Relaxed surfaces of MnBe2 (Fd-3m)

Miller indices refer to the conventional cell with roughly a = 5.9 Å. A slab's termination, or an adsorbate's site, needn't be the most stable one. Unless it was free, the lattice is the bulk crystal's, which may come from another functional.

A (111) slab (16 Be and 8 Mn atoms, net moment 0.3 μB), relaxed in r2SCAN with the first 8 atoms held:
24
Lattice="4.2636 0 0 -2.1318 3.6924 0 0 0 27.1921" pbc="T T F"
Be 1.066 0.615 11.142
Mn 1.066 3.077 11.58
Be 0 1.231 12.924
Be 2.132 1.231 12.924
Be -1.066 3.077 12.924
Mn 1.066 3.077 14.268
Be -1.066 1.846 14.706
Mn 1.066 0.615 15.144
Mn 1.066 0.615 7.193
Be 1.066 3.077 7.585
Mn -1.066 1.846 8.006
Be 1.066 1.851 9.377
Be 0.004 3.69 9.377
Be 2.127 3.69 9.377
Mn -1.066 1.846 10.711
Be 3.198 0.616 16.483
Be -0.001 2.461 16.483
Be 2.132 2.461 16.483
Mn 1.066 0.615 17.831
Be 1.066 3.077 18.234
Mn -1.066 1.846 18.78
Be 0.004 0.002 19.931
Be 2.128 0.002 19.931
Be 1.066 1.842 19.931

A (110) slab (40 Be and 20 Mn atoms), relaxed in r2SCAN with the first 24 atoms held:
60
Lattice="7.3847 0 0 2.4616 7.128 0 0 0 23.873" pbc="T T F"
Be 2.462 1.782 10.338
Be 6.154 1.782 10.338
Be 3.692 5.346 10.338
Be 7.385 5.346 10.338
Be 5.539 0 11.404
Mn 0.615 0.438 11.404
Be 4.308 1.782 11.404
Mn 8 3.126 11.404
Be 3.077 3.564 11.404
Mn 5.539 4.002 11.404
Be 1.846 5.346 11.404
Mn 5.539 6.69 11.404
Be 2.462 1.782 12.469
Be 6.154 1.782 12.469
Be 3.692 5.346 12.469
Be 7.385 5.346 12.469
Be 1.846 0 13.535
Mn 4.308 0.438 13.535
Be 0.615 1.782 13.535
Mn 4.308 3.126 13.535
Be 6.769 3.564 13.535
Mn 1.846 4.002 13.535
Be 5.539 5.346 13.535
Mn 9.231 6.69 13.535
Be 5.539 0 7.166
Mn 0.596 0.405 7.196
Be 4.308 1.782 7.199
Mn 8.02 3.159 7.196
Be 3.077 3.564 7.166
Mn 5.519 3.969 7.196
Be 1.846 5.346 7.199
Mn 5.558 6.723 7.196
Be 2.446 1.793 8.18
Be 6.169 1.771 8.18
Be 3.707 5.335 8.18
Be 7.37 5.357 8.18
Be 1.846 0 9.294
Mn 4.308 0.448 9.274
Be 0.615 1.782 9.287
Mn 4.307 3.116 9.274
Be 6.769 3.564 9.294
Mn 1.847 4.012 9.274
Be 5.539 5.346 9.287
Mn 9.23 6.68 9.274
Be 2.475 1.803 14.589
Be 6.14 1.761 14.589
Be 3.679 5.325 14.589
Be 7.399 5.367 14.589
Mn 0.577 0.394 15.622
Mn 8.038 3.17 15.622
Mn 5.5 3.958 15.622
Mn 5.577 6.734 15.622
Be 5.539 0 15.726
Be 4.308 1.782 15.705
Be 3.077 3.564 15.726
Be 1.846 5.346 15.705
Be 2.175 1.708 16.642
Be 6.44 1.856 16.642
Be 7.099 5.272 16.642
Be 3.979 5.42 16.642

A (311) slab (48 Be and 24 Mn atoms), relaxed in r2SCAN:
72
Lattice="7.5411 0 0 -2.4105 8.1793 0 0 0 25.1956" pbc="T T F"
Be 0.754 6.896 7.246
Mn 5.739 1.695 7.827
Mn 4.5 5.763 7.803
Be 3.752 3.337 8.048
Be 2.612 7.438 8.03
Be 0.692 1.346 8.121
Be 0.106 3.335 8.122
Be -0.506 5.42 8.095
Be -1.104 7.44 8.093
Mn 3.151 0.914 8.295
Mn 1.933 5.029 8.297
Be 5.72 3.918 8.925
Be 4.526 7.991 8.935
Mn 1.939 2.792 9.633
Mn 0.741 6.886 9.674
Be 1.271 0.367 9.892
Be 5.061 0.371 9.872
Be 4.434 2.424 9.862
Be 0.063 4.472 9.892
Be 3.826 4.457 9.869
Be 3.237 6.52 9.874
Mn -0.571 2.054 10.092
Mn -1.789 6.141 10.078
Be 3.169 0.937 10.804
Be 1.962 5.02 10.806
Mn 5.716 3.908 11.442
Mn 4.52 7.999 11.454
Be 1.28 1.49 11.695
Be 5.064 1.495 11.676
Be 0.676 3.53 11.694
Be 0.079 5.575 11.705
Be 3.854 5.579 11.673
Be -0.524 7.629 11.705
Mn 3.181 3.159 11.911
Mn 1.984 7.254 11.919
Be -0.603 2.045 12.598
Be -1.808 6.135 12.598
Mn 3.154 0.931 13.284
Mn 1.941 5.015 13.277
Be 5.66 0.56 13.502
Be 1.272 2.594 13.519
Be 5.056 2.599 13.501
Be 4.449 4.64 13.491
Be 0.071 6.69 13.523
Be 3.847 6.694 13.491
Mn -0.595 4.27 13.742
Mn 0.62 0.181 13.753
Be 3.166 3.153 14.392
Be 1.964 7.249 14.39
Mn 6.907 2.036 15.103
Mn 5.714 6.128 15.117
Be 1.902 1.665 15.334
Be 1.275 3.719 15.323
Be 5.065 3.723 15.304
Be 0.688 5.749 15.321
Be 0.1 7.812 15.327
Be 3.863 7.797 15.304
Mn 3.185 5.383 15.521
Mn 4.396 1.298 15.563
Be 0.616 0.172 16.27
Be -0.601 4.278 16.26
Mn 3.185 3.176 16.901
Mn 1.992 7.24 16.899
Be 2.584 0.752 17.148
Be 6.229 0.754 17.074
Be 5.644 2.744 17.075
Be 5.029 4.83 17.103
Be 4.431 6.849 17.1
Be 1.313 4.831 17.165
Mn 0.597 2.395 17.368
Mn -0.575 6.506 17.392
Be 3.171 5.373 17.949

A (331) slab (64 Be and 32 Mn atoms, net moment 2.6 μB), relaxed in r2SCAN with the first 34 atoms held:
96
Lattice="4.2636 0 0 0 18.8339 0 0 0 25.4595" pbc="T T F"
Mn 2.132 3.975 10.813
Mn 0 13.392 10.813
Be 1.066 1.751 11.332
Be 3.198 1.751 11.332
Be 2.132 6.459 11.332
Be 1.066 11.168 11.332
Be 3.198 11.168 11.332
Be 0 15.876 11.332
Mn 2.132 8.944 11.851
Mn 0 18.361 11.851
Be 0 3.502 12.031
Be 2.132 12.919 12.031
Mn 0 7.477 12.211
Mn 2.132 16.894 12.211
Be 2.132 0.545 12.73
Be 1.066 5.253 12.73
Be 3.198 5.253 12.73
Be 0 9.962 12.73
Be 1.066 14.67 12.73
Be 3.198 14.67 12.73
Mn 2.132 3.029 13.249
Mn 0 12.446 13.249
Be 2.132 7.004 13.428
Be 0 16.421 13.428
Mn 0 1.562 13.608
Mn 2.132 10.979 13.608
Be 0 4.047 14.127
Be 1.066 8.755 14.127
Be 3.198 8.755 14.127
Be 2.132 13.464 14.127
Be 1.066 18.172 14.127
Be 3.198 18.172 14.127
Mn 0 6.531 14.646
Mn 2.132 15.948 14.646
Be 0 14.901 7.229
Be 1.051 0.716 7.312
Be 3.212 0.716 7.312
Mn 2.132 7.92 7.722
Mn 0 17.294 7.658
Be 0 2.441 7.908
Mn 0 6.394 8.024
Be 2.132 11.764 7.988
Mn 2.132 15.742 7.984
Be 0 8.966 8.499
Be 2.132 18.287 8.521
Be 1.066 4.165 8.637
Be 3.197 4.165 8.637
Be 1.047 13.566 8.571
Be 3.217 13.566 8.571
Mn 2.132 1.964 9.005
Mn 0 11.394 9.044
Be 2.132 5.921 9.216
Be 0 15.32 9.266
Mn 0 0.467 9.43
Mn 2.132 9.902 9.446
Be 0 2.925 9.946
Be 1.071 17.08 9.934
Be 3.193 17.08 9.934
Be 1.071 7.694 9.958
Be 3.193 7.694 9.958
Be 2.132 12.378 9.957
Mn 0 5.448 10.454
Mn 2.132 14.848 10.466
Be 2.132 0.014 10.619
Be 0 9.435 10.624
Be 2.132 1.072 14.834
Be 0 10.491 14.83
Mn 2.132 5.075 15.029
Mn 0 14.481 14.979
Be 1.063 2.827 15.506
Be 3.2 2.827 15.506
Be 2.132 7.571 15.482
Be 1.063 12.241 15.534
Be 3.201 12.241 15.534
Be 0 16.962 15.535
Mn 0 0.597 16.008
Mn 2.132 10.034 16.023
Be 0 4.596 16.25
Be 2.132 14.012 16.17
Mn 0 8.532 16.4
Mn 2.132 17.948 16.467
Be 2.132 1.611 16.939
Be 1.051 6.388 16.852
Be 3.213 6.388 16.852
Be 0 10.965 16.94
Be 1.073 15.72 16.868
Be 3.191 15.72 16.868
Mn 2.132 4.135 17.422
Be 2.132 8.15 17.463
Mn 0 13.557 17.46
Be 0 17.472 17.58
Mn 0 2.572 17.755
Mn 2.132 12.054 17.795
Be 1.047 0.365 18.169
Be 3.217 0.365 18.169
Be 2.132 14.41 18.225

A (211) slab (72 Be and 36 Mn atoms, net moment 1.1 μB), relaxed in r2SCAN with the first 40 atoms held:
108
Lattice="4.2636 0 0 0 21.384 0 0 0 26.5879" pbc="T T F"
Be 1.066 1.782 11.448
Be 3.198 1.782 11.448
Be 1.066 12.474 11.448
Be 3.198 12.474 11.448
Be 0 0 12.063
Mn 0 4.002 12.063
Be 2.132 5.346 12.063
Mn 0 6.69 12.063
Be 0 10.692 12.063
Mn 0 14.694 12.063
Be 2.132 16.038 12.063
Mn 0 17.382 12.063
Be 1.066 8.91 12.679
Be 3.198 8.91 12.679
Be 1.066 19.602 12.679
Be 3.198 19.602 12.679
Mn 2.132 0.438 13.294
Be 0 1.782 13.294
Mn 2.132 3.126 13.294
Be 2.132 7.128 13.294
Mn 2.132 11.13 13.294
Be 0 12.474 13.294
Mn 2.132 13.818 13.294
Be 2.132 17.82 13.294
Be 1.066 5.346 13.909
Be 3.198 5.346 13.909
Be 1.066 16.038 13.909
Be 3.198 16.038 13.909
Be 0 3.564 14.525
Mn 0 7.566 14.525
Be 2.132 8.91 14.525
Mn 0 10.254 14.525
Be 0 14.256 14.525
Mn 0 18.258 14.525
Be 2.132 19.602 14.525
Mn 0 20.946 14.525
Be 1.066 1.782 15.14
Be 3.198 1.782 15.14
Be 1.066 12.474 15.14
Be 3.198 12.474 15.14
Mn 0 18.268 7.143
Be 2.132 19.58 7.119
Mn 0 20.957 7.143
Be 1.036 1.78 7.838
Be 3.227 1.78 7.838
Be 0 5.289 8.349
Be 0 16.052 8.334
Be 2.132 0.008 8.353
Mn 2.132 3.984 8.366
Mn 2.132 6.674 8.373
Mn 2.132 14.683 8.371
Mn 2.132 17.361 8.368
Be 1.075 19.613 8.996
Be 3.189 19.613 8.996
Be 1.096 8.886 9.066
Be 3.167 8.886 9.066
Mn 0 0.463 9.595
Be 2.132 1.782 9.616
Mn 0 3.126 9.588
Be 0 7.123 9.583
Mn 0 11.105 9.555
Be 2.132 12.481 9.569
Mn 0 13.8 9.601
Be 0 17.826 9.609
Be 1.058 5.336 10.223
Be 3.205 5.336 10.223
Be 1.06 16.037 10.217
Be 3.203 16.037 10.217
Mn 2.132 7.584 10.83
Be 0 8.906 10.843
Mn 2.132 10.255 10.804
Be 2.132 14.256 10.848
Mn 2.132 18.267 10.84
Be 0 19.613 10.823
Mn 2.132 20.948 10.825
Be 2.132 3.561 10.862
Mn 2.132 4.009 15.742
Be 0 5.372 15.743
Be 2.132 10.692 15.745
Mn 2.132 14.702 15.735
Be 0 16.049 15.715
Mn 2.132 6.681 15.766
Mn 2.132 17.402 15.81
Be 2.132 21.369 15.772
Be 1.04 19.568 16.308
Be 3.224 19.568 16.308
Be 1.059 8.92 16.372
Be 3.205 8.92 16.372
Be 2.132 12.491 16.947
Be 0 17.792 16.908
Mn 0 0.408 17.004
Be 2.132 1.811 17.008
Mn 0 3.155 16.986
Be 0 7.13 16.996
Mn 0 11.145 16.977
Mn 0 13.859 17.055
Be 1.089 5.342 17.549
Be 3.175 5.342 17.549
Be 1.084 15.976 17.465
Be 3.179 15.976 17.465
Be 2.132 3.573 18.106
Be 2.132 14.231 18.122
Mn 2.132 7.567 18.235
Be 0 8.938 18.242
Mn 2.132 10.293 18.218
Be 1.051 12.446 18.722
Be 3.212 12.446 18.722
Be 0 10.694 19.327
